Relaxed structures from a DFT study of a vacancy of Hf next to interstitial H in HfO2 (Pca21)

They can include metastable forms, forms that only their symmetry keeps from distorting, and reference structures, such as a clean host or a free molecule. Many lattices were held, and may come from another functional. Learned potentials proposed many of the starting structures, and made any amorphous part.

A supercell with the defect (1 H, 31 Hf and 64 O atoms, charge -3), relaxed in r2SCAN:
96
Lattice="10.4922 0 0 0 5.0301 10.1176 5.2461 -10.0602 0" pbc="T T T"
Hf 10.653 -8.888 0.023
Hf 8.067 -6.153 0.006
Hf 8.016 -1.166 0.022
O 6.582 -5.256 1.248
O 4.005 -4.84 1.247
O 1.381 -0.213 1.241
O 9.239 0.213 1.239
O 9.136 -4.87 1.303
O 6.625 -0.219 1.279
O 4.024 0.178 1.274
O 11.936 -5.337 1.354
O 5.938 -7.919 1.83
O 11.173 -7.918 1.85
O 8.588 -7.244 1.806
O 5.941 -2.886 1.834
O 3.321 -2.184 1.81
O 13.836 -7.216 1.855
O 8.534 -2.131 1.854
O 11.197 -2.873 2.166
Hf 5.054 -6.199 2.516
Hf 10.32 -6.113 2.454
Hf 7.723 -3.896 2.487
Hf 12.87 -3.886 2.51
Hf 5.061 -1.19 2.53
Hf 10.307 -1.192 2.532
Hf 2.455 1.156 2.507
Hf 7.68 1.179 2.524
O 6.489 -5.234 3.776
O 11.711 -5.241 3.845
O 3.856 -4.834 3.784
O 9.114 -4.808 3.815
O 1.235 -0.212 3.773
O 6.455 -0.192 3.8
O 3.84 0.193 3.793
O 9.087 0.209 3.78
O 7.179 -7.899 4.325
O 9.805 -7.186 4.332
O 15.048 -7.173 4.369
O 7.184 -2.871 4.361
O 4.561 -2.156 4.358
O 9.808 -2.112 4.423
O 7.189 2.152 4.381
O 12.484 -2.92 4.499
Hf 5.436 -3.861 5.035
Hf 10.669 1.159 5.026
Hf 8.076 -6.215 5.051
Hf 13.289 -6.186 5.065
Hf 10.681 -3.828 5.075
Hf 2.792 -1.166 5.081
Hf 8.044 -1.168 5.066
Hf 5.407 1.186 5.058
O 6.662 -5.22 6.309
O 9.281 -4.833 6.328
O 14.533 -4.826 6.314
O 6.648 -0.196 6.327
O 11.863 -0.172 6.271
O 4.033 0.177 6.317
O 9.267 0.228 6.291
O 11.9 -5.226 6.354
O 0.687 2.179 6.832
O 3.345 2.849 6.84
O 5.931 -2.864 6.87
O 11.168 -2.875 6.947
O 3.311 -2.15 6.914
O 8.56 -2.165 6.866
O 5.937 2.164 6.881
O 8.567 2.886 6.902
Hf 10.31 -6.203 7.59
Hf 15.593 -6.192 7.562
Hf 7.697 -3.835 7.594
Hf 12.926 -3.843 7.615
Hf 5.069 -1.158 7.598
Hf 10.327 -1.108 7.645
Hf 7.711 1.159 7.588
Hf 2.388 1.169 7.654
O 11.882 -0.379 8.742
O 8.98 0.074 8.747
O 6.438 -5.174 8.827
O 14.323 -4.873 8.836
O 9.067 -4.842 8.85
O 11.699 -5.234 8.868
O 6.432 -0.174 8.851
O 3.883 0.24 8.854
O 1.979 2.249 9.289
O 7.16 -2.849 9.407
O 4.53 -2.16 9.404
O 9.805 -2.18 9.427
O 7.196 2.149 9.431
O 4.594 2.898 9.426
O 9.817 2.941 9.436
O 12.45 -2.941 9.491
H 10.199 2.109 9.751
Hf 5.401 -3.847 10.112
Hf 13.229 -1.123 10.109
Hf 5.4 1.165 10.113
Hf 2.77 3.823 10.106

A supercell with the defect (1 H, 31 Hf and 64 O atoms, charge -3), relaxed in HSE06:
96
Lattice="10.4922 0 0 0 5.0301 10.1176 5.2461 -10.0602 0" pbc="T T T"
Hf 5.399 -8.871 0.003
Hf 10.652 -8.885 0.034
Hf 8.065 -6.159 0.016
Hf 5.398 -3.864 0.002
Hf 8.014 -1.17 0.03
O 4.011 -4.85 1.249
O 1.397 -0.198 1.241
O 9.253 0.199 1.243
O 6.587 -5.248 1.251
O 9.134 -4.888 1.317
O 6.639 -0.209 1.285
O 4.039 0.166 1.28
O 11.945 -5.336 1.37
O 5.946 -7.908 1.818
O 11.181 -7.912 1.841
O 8.598 -7.262 1.792
O 13.845 -7.229 1.841
O 5.952 -2.876 1.821
O 3.334 -2.196 1.795
O 8.544 -2.145 1.842
O 11.218 -2.851 2.141
Hf 5.05 -6.203 2.521
Hf 10.32 -6.119 2.464
Hf 7.723 -3.898 2.492
Hf 12.867 -3.88 2.519
Hf 5.064 -1.196 2.537
Hf 10.308 -1.198 2.539
Hf 2.456 1.158 2.515
Hf 7.682 1.183 2.533
O 6.477 -5.224 3.778
O 3.844 -4.847 3.788
O 9.102 -4.819 3.823
O 1.22 -0.201 3.776
O 6.442 -0.183 3.804
O 3.827 0.179 3.796
O 9.073 0.198 3.788
O 11.697 -5.228 3.853
O 7.172 -7.89 4.314
O 9.797 -7.199 4.321
O 7.176 -2.862 4.349
O 4.552 -2.17 4.345
O 15.039 -7.186 4.355
O 9.8 -2.127 4.408
O 7.18 2.164 4.368
O 12.472 -2.908 4.489
Hf 5.437 -3.859 5.04
Hf 10.668 1.162 5.035
Hf 8.077 -6.222 5.059
Hf 13.289 -6.19 5.072
Hf 10.679 -3.826 5.088
Hf 2.792 -1.17 5.089
Hf 8.046 -1.176 5.074
Hf 5.408 1.188 5.064
O 6.676 -5.21 6.313
O 9.295 -4.847 6.334
O 14.548 -4.839 6.316
O 6.664 -0.186 6.33
O 11.879 -0.16 6.273
O 4.051 0.161 6.317
O 9.283 0.214 6.297
O 11.915 -5.216 6.362
O 0.696 2.191 6.82
O 3.358 2.836 6.825
O 5.939 -2.853 6.857
O 11.176 -2.866 6.938
O 3.318 -2.161 6.904
O 8.569 -2.18 6.853
O 5.947 2.174 6.868
O 8.577 2.873 6.888
Hf 10.312 -6.209 7.598
Hf 15.594 -6.194 7.566
Hf 7.695 -3.832 7.603
Hf 12.925 -3.839 7.626
Hf 5.069 -1.164 7.605
Hf 7.711 1.159 7.594
Hf 10.329 -1.113 7.657
Hf 2.39 1.174 7.659
O 11.876 -0.368 8.746
O 8.964 0.055 8.746
O 6.42 -5.158 8.828
O 14.306 -4.882 8.839
O 11.684 -5.224 8.874
O 9.052 -4.853 8.854
O 6.418 -0.162 8.853
O 3.871 0.233 8.859
O 1.974 2.275 9.266
O 7.149 -2.838 9.394
O 4.52 -2.17 9.392
O 9.797 -2.191 9.418
O 7.189 2.158 9.417
O 4.588 2.887 9.415
O 9.805 2.937 9.42
O 12.438 -2.93 9.481
H 10.2 2.12 9.745
Hf 13.223 -1.122 10.114
Hf 2.774 3.821 10.114

A supercell with the defect (1 H, 31 Hf and 64 O atoms, charge -3), relaxed in PBEsol:
96
Lattice="10.4922 0 0 0 5.0301 10.1176 5.2461 -10.0602 0" pbc="T T T"
Hf 10.653 -8.889 0.02
Hf 8.066 -6.155 0.004
Hf 8.017 -1.164 0.019
O 1.378 -0.216 1.245
O 9.237 0.214 1.243
O 6.581 -5.258 1.253
O 9.134 -4.872 1.308
O 4.005 -4.839 1.252
O 6.622 -0.221 1.284
O 4.023 0.178 1.278
O 11.938 -5.339 1.361
O 5.939 -7.921 1.827
O 11.172 -7.919 1.846
O 8.592 -7.248 1.801
O 5.941 -2.888 1.833
O 3.321 -2.185 1.805
O 8.534 -2.132 1.849
O 13.837 -7.217 1.853
O 11.197 -2.873 2.172
Hf 5.052 -6.2 2.514
Hf 10.317 -6.115 2.455
Hf 7.719 -3.898 2.486
Hf 12.871 -3.888 2.515
Hf 5.058 -1.19 2.528
Hf 10.303 -1.189 2.533
Hf 2.454 1.153 2.504
Hf 7.676 1.178 2.521
O 6.49 -5.236 3.781
O 3.857 -4.833 3.79
O 9.115 -4.807 3.82
O 1.236 -0.215 3.778
O 6.455 -0.194 3.804
O 3.841 0.194 3.798
O 9.087 0.211 3.785
O 11.711 -5.244 3.851
O 7.178 -7.901 4.321
O 9.804 -7.186 4.327
O 15.047 -7.172 4.366
O 7.184 -2.873 4.358
O 4.559 -2.155 4.355
O 9.807 -2.11 4.422
O 7.187 2.151 4.378
O 12.486 -2.924 4.5
Hf 8.077 -6.216 5.049
Hf 5.437 -3.862 5.033
Hf 10.67 1.159 5.022
Hf 13.289 -6.187 5.064
Hf 10.681 -3.828 5.073
Hf 2.793 -1.165 5.08
Hf 8.044 -1.167 5.064
Hf 5.408 1.185 5.056
O 6.661 -5.219 6.313
O 9.279 -4.831 6.332
O 14.53 -4.823 6.319
O 6.646 -0.197 6.332
O 11.861 -0.172 6.275
O 4.03 0.18 6.322
O 9.265 0.231 6.295
O 11.897 -5.228 6.359
O 0.688 2.179 6.827
O 3.346 2.85 6.836
O 5.931 -2.865 6.867
O 11.167 -2.876 6.943
O 8.56 -2.163 6.862
O 3.311 -2.148 6.912
O 5.937 2.162 6.878
O 8.567 2.888 6.898
Hf 10.308 -6.203 7.587
Hf 15.592 -6.189 7.557
Hf 7.697 -3.835 7.591
Hf 12.923 -3.843 7.612
Hf 5.068 -1.158 7.597
Hf 10.324 -1.106 7.641
Hf 2.387 1.166 7.648
Hf 7.71 1.158 7.586
O 11.881 -0.38 8.745
O 6.44 -5.175 8.831
O 14.324 -4.868 8.84
O 8.98 0.074 8.751
O 11.7 -5.236 8.872
O 9.068 -4.841 8.854
O 6.433 -0.176 8.857
O 3.882 0.242 8.86
O 1.971 2.249 9.283
O 7.158 -2.851 9.404
O 4.529 -2.159 9.402
O 9.802 -2.18 9.422
O 7.195 2.148 9.428
O 4.591 2.898 9.423
O 9.816 2.949 9.428
O 12.448 -2.941 9.488
H 10.236 2.123 9.747
Hf 5.401 -3.848 10.109
Hf 13.232 -1.122 10.107
Hf 5.401 1.165 10.113
Hf 2.77 3.823 10.102

A supercell with the defect (1 H, 31 Hf and 64 O atoms, charge -3), relaxed in RPBE:
96
Lattice="10.4922 0 0 0 5.0301 10.1176 5.2461 -10.0602 0" pbc="T T T"
Hf 10.654 -8.892 0.007
Hf 8.022 -1.164 0.013
O 6.578 -5.268 1.243
O 3.995 -4.823 1.242
O 1.364 -0.232 1.239
O 9.225 0.231 1.233
O 11.916 -5.325 1.32
O 9.147 -4.832 1.275
O 6.607 -0.232 1.269
O 4.006 0.197 1.264
O 8.573 -7.21 1.827
O 3.298 -2.162 1.833
O 5.922 -7.936 1.85
O 11.158 -7.926 1.862
O 13.819 -7.192 1.88
O 5.924 -2.903 1.855
O 8.515 -2.106 1.878
O 11.158 -2.909 2.187
Hf 10.319 -6.1 2.436
Hf 5.057 -6.193 2.509
Hf 7.726 -3.894 2.476
Hf 12.869 -3.888 2.496
Hf 5.057 -1.184 2.52
Hf 10.311 -1.191 2.522
Hf 2.457 1.159 2.494
Hf 7.677 1.178 2.512
O 11.73 -5.26 3.829
O 6.507 -5.247 3.772
O 3.871 -4.814 3.776
O 9.13 -4.792 3.801
O 1.256 -0.228 3.767
O 6.471 -0.205 3.791
O 3.857 0.212 3.787
O 9.106 0.226 3.771
O 1.948 2.146 4.342
O 9.821 -7.165 4.353
O 15.067 -7.151 4.391
O 7.202 -2.889 4.383
O 4.578 -2.133 4.379
O 9.826 -2.086 4.449
O 7.206 2.134 4.402
O 12.504 -2.936 4.512
Hf 8.076 -6.209 5.04
Hf 5.436 -3.862 5.028
Hf 10.672 1.158 5.014
Hf 13.291 -6.183 5.054
Hf 10.686 -3.827 5.057
Hf 2.794 -1.16 5.072
Hf 8.043 -1.161 5.055
Hf 5.407 1.186 5.051
O 6.645 -5.234 6.305
O 11.882 -5.239 6.341
O 9.264 -4.811 6.316
O 14.515 -4.809 6.312
O 6.63 -0.21 6.321
O 11.846 -0.187 6.269
O 4.011 0.2 6.315
O 9.248 0.25 6.283
O 5.917 -2.882 6.892
O 3.3 -2.133 6.929
O 8.545 -2.138 6.889
O 5.921 2.146 6.905
O 0.671 2.16 6.852
O 3.323 2.873 6.866
O 8.55 2.908 6.925
O 11.155 -2.892 6.962
Hf 10.307 -6.197 7.578
Hf 15.591 -6.193 7.558
Hf 7.7 -3.834 7.585
Hf 12.927 -3.847 7.602
Hf 5.067 -1.153 7.589
Hf 10.327 -1.099 7.631
Hf 7.715 1.156 7.581
Hf 2.381 1.169 7.657
O 11.884 -0.386 8.742
O 6.462 -5.199 8.826
O 14.347 -4.864 8.834
O 9.086 -4.827 8.843
O 6.457 -0.192 8.846
O 9.022 0.118 8.756
O 3.9 0.251 8.848
O 11.72 -5.251 8.857
O 1.978 2.2 9.341
O 7.18 -2.867 9.431
O 9.819 -2.16 9.441
O 4.547 -2.144 9.422
O 4.604 2.915 9.445
O 12.469 -2.958 9.507
O 7.212 2.131 9.455
O 9.841 2.937 9.468
H 10.175 2.069 9.751
Hf 5.408 -3.849 10.102
Hf 8.079 -1.108 10.108
Hf 13.232 -1.121 10.102
Hf 5.406 1.165 10.106
Hf 2.764 3.816 10.092
